Relaxed structures: Fm-3m InTe(110) on P21/c TlAsS2(001)

5 cells of InTe(110) on 2 of TlAsS2(001), with [001] along [100]; the film is strained by +3.7% and −1.4% in the plane and −1.5% along its normal. The learned potential PET-MAD placed the film on the substrate, for up to three pairs of terminations. DFT then relaxed up to 6 Å on each side of the interface, with the rest of the substrate held and the rest of the film rigid, and the same atoms of each slab alone.

The interface (32 As, 30 In, 64 S, 30 Te and 32 Tl atoms), relaxed in r2SCAN+rVV10:
188
Lattice="6.1083 0 0 0 22.7142 0 0 0 50.4" pbc="T T F"
Tl 5.202 9.481 7.3
Tl 5.202 20.838 7.3
Tl 1.958 6.407 7.701
Tl 1.958 17.764 7.701
S 2.054 9.422 8.055
S 2.054 20.779 8.055
S 5.281 0.839 8.329
As 3.106 1.173 8.255
S 5.281 12.196 8.329
As 3.106 12.53 8.255
S 3.017 3.429 8.639
S 3.017 14.786 8.639
S 5.029 6.226 8.668
S 5.029 17.583 8.668
As 5.273 3.897 8.857
As 5.273 15.254 8.857
As 2.303 9.609 10.218
As 2.303 20.966 10.218
S 2.514 0.56 10.434
S 2.514 11.918 10.434
S 4.558 9.102 10.453
S 4.558 20.459 10.453
S 2.26 6.428 10.699
S 2.26 17.785 10.699
As 4.422 6.805 10.828
As 4.422 18.162 10.828
S 5.535 3.759 11.024
S 5.535 15.116 11.024
Tl 5.586 0.82 11.335
Tl 5.586 12.177 11.335
Tl 2.359 3.651 11.882
Tl 2.359 15.009 11.882
Tl 0.726 7.809 13.194
Tl 0.726 19.166 13.194
Tl 3.479 10.733 13.769
Tl 3.479 22.09 13.769
S 3.662 7.803 14.038
S 3.662 19.16 14.038
As 4.817 4.686 14.184
As 4.817 16.044 14.184
S 0.875 5.039 14.356
S 0.875 16.396 14.356
S 4.647 2.408 14.558
S 4.647 13.765 14.558
S 0.458 10.925 14.748
S 0.458 22.282 14.748
As 0.771 1.879 14.9
As 0.771 13.236 14.9
As 3.859 7.557 16.198
As 3.859 18.914 16.198
S 4.173 5.246 16.349
S 4.173 16.603 16.349
S 6.092 8.087 16.539
S 6.092 19.444 16.539
S 3.756 10.718 16.741
S 3.756 22.075 16.741
As 5.923 10.365 16.914
As 5.923 21.722 16.914
S 0.969 2.125 17.059
S 0.969 13.482 17.059
Tl 1.152 5.054 17.329
Tl 1.152 16.411 17.329
Tl 3.905 2.131 17.904
Tl 3.905 13.488 17.904
Tl 2.244 9.226 19.155
Tl 2.244 20.583 19.155
Tl 4.996 6.303 19.73
Tl 4.996 17.66 19.73
S 5.179 9.232 19.999
S 5.179 20.59 19.999
As 0.225 0.992 20.145
As 0.225 12.349 20.145
S 2.392 0.639 20.317
S 2.392 11.997 20.317
S 0.056 3.27 20.519
S 0.056 14.627 20.519
S 1.975 6.111 20.709
S 1.975 17.468 20.709
As 2.288 3.8 20.861
As 2.288 15.157 20.861
As 5.377 9.478 22.159
As 5.377 20.835 22.159
S 5.69 0.432 22.31
S 5.69 11.789 22.31
S 1.5 8.949 22.5
S 1.5 20.306 22.5
S 5.273 6.318 22.703
S 5.273 17.675 22.703
As 1.331 6.671 22.875
As 1.331 18.028 22.875
S 2.486 3.554 23.02
S 2.486 14.911 23.02
Tl 2.669 0.624 23.29
Tl 2.669 11.982 23.29
Tl 5.422 3.548 23.864
Tl 5.422 14.905 23.864
Tl 3.822 7.688 25.249
Tl 3.763 19.023 25.198
Tl 0.4 10.595 25.636
Tl 0.369 21.933 25.573
S 0.677 7.755 26.138
S 0.615 19.109 26.111
As 1.746 4.608 26.226
As 1.659 15.905 26.201
S 3.826 16.214 26.214
S 3.914 4.897 26.328
S 1.588 2.302 26.475
As 3.842 1.662 26.647
S 3.296 22.101 26.618
S 1.497 13.639 26.716
S 3.326 10.766 26.817
As 3.765 13.068 26.89
As 1.031 7.5 28.303
As 1.004 18.88 28.27
S 1.136 5.186 28.434
S 1.102 16.568 28.378
S 3.309 19.237 28.388
S 3.334 7.838 28.459
S 4.329 1.817 28.765
As 3.563 21.487 28.88
As 3.548 10.064 29.047
S 4.184 13.262 29.018
Tl 4.17 16.32 29.269
Tl 4.233 4.801 29.433
Tl 1.254 2.061 29.51
S 1.527 21.855 29.697
S 1.528 10.43 29.874
Tl 1.036 13.568 29.869
Te 5.086 7.063 32.055
In 2.039 16.088 32.116
Te 4.915 20.477 32.108
In 1.85 20.667 32.148
Te 4.976 2.465 32.225
In 2.02 6.995 32.198
In 2.026 11.375 32.345
Te 5.033 11.58 32.255
Te 5.13 15.963 32.473
In 1.976 2.496 32.554
In 4.97 0.084 34.143
In 5.034 4.815 34.122
In 5.065 9.223 34.156
In 4.989 18.352 34.198
Te 1.919 0.089 34.289
Te 2.005 9.181 34.314
In 5.032 13.707 34.309
Te 1.952 18.253 34.349
Te 1.977 4.817 34.371
Te 1.987 13.829 34.364
Te 5.016 2.408 36.412
Te 5.038 6.979 36.422
Te 5.051 11.489 36.446
Te 5.02 20.564 36.419
In 1.966 16.047 36.519
Te 5.024 16.028 36.485
In 1.964 2.409 36.592
In 1.98 6.953 36.635
In 1.994 11.518 36.567
In 1.967 20.548 36.563
In 5.028 0.13 38.52
In 5.028 4.673 38.52
In 5.028 9.216 38.52
In 5.028 13.759 38.52
In 5.028 18.301 38.52
Te 1.976 0.135 38.611
Te 1.976 4.677 38.611
Te 1.976 9.22 38.611
Te 1.976 13.763 38.611
Te 1.976 18.306 38.611
Te 5.028 2.411 40.662
Te 5.028 6.954 40.662
Te 5.028 11.497 40.662
Te 5.028 16.04 40.662
Te 5.028 20.583 40.662
In 1.972 2.411 41.03
In 1.972 6.953 41.03
In 1.972 11.496 41.03
In 1.972 16.039 41.03
In 1.972 20.582 41.03
In 5.021 0.14 42.71
In 5.021 4.683 42.71
In 5.021 9.226 42.71
In 5.021 13.769 42.71
In 5.021 18.311 42.71
Te 1.966 0.136 43.036
Te 1.966 4.679 43.036
Te 1.966 9.222 43.036
Te 1.966 13.765 43.036
Te 1.966 18.308 43.036

The strained slab of Fm-3m InTe(110) alone (30 In and 30 Te atoms), relaxed in r2SCAN+rVV10:
60
Lattice="6.1083 0 0 0 22.7142 0 0 0 25.6" pbc="T T F"
Te 5.016 2.414 7.371
Te 5.016 6.957 7.371
Te 5.016 11.5 7.371
Te 5.016 16.043 7.371
Te 5.016 20.586 7.371
In 1.962 2.416 7.688
In 1.962 6.959 7.688
In 1.962 11.502 7.688
In 1.962 16.045 7.688
In 1.962 20.588 7.688
In 5.017 0.143 9.383
In 5.017 4.686 9.383
In 5.017 9.228 9.383
In 5.017 13.771 9.383
In 5.017 18.314 9.383
Te 1.963 0.145 9.662
Te 1.963 4.687 9.662
Te 1.963 9.23 9.662
Te 1.963 13.773 9.662
Te 1.963 18.316 9.662
Te 5.02 2.416 11.703
Te 5.02 6.959 11.703
Te 5.02 11.502 11.703
Te 5.02 16.045 11.703
Te 5.02 20.587 11.703
In 1.964 2.418 11.896
In 1.964 6.961 11.896
In 1.964 11.504 11.896
In 1.964 16.047 11.896
In 1.964 20.589 11.896
In 5.018 0.143 13.81
In 5.018 4.686 13.81
In 5.018 9.229 13.81
In 5.018 13.772 13.81
In 5.018 18.315 13.81
Te 1.967 0.148 13.901
Te 1.967 4.69 13.901
Te 1.967 9.233 13.901
Te 1.967 13.776 13.901
Te 1.967 18.319 13.901
Te 5.019 2.425 15.951
Te 5.019 6.967 15.951
Te 5.019 11.51 15.951
Te 5.019 16.053 15.951
Te 5.019 20.596 15.951
In 1.963 2.424 16.32
In 1.963 6.967 16.32
In 1.963 11.509 16.32
In 1.963 16.052 16.32
In 1.963 20.595 16.32
In 5.011 0.153 18
In 5.011 4.696 18
In 5.011 9.239 18
In 5.011 13.782 18
In 5.011 18.325 18
Te 1.957 0.149 18.326
Te 1.957 4.692 18.326
Te 1.957 9.235 18.326
Te 1.957 13.778 18.326
Te 1.957 18.321 18.326
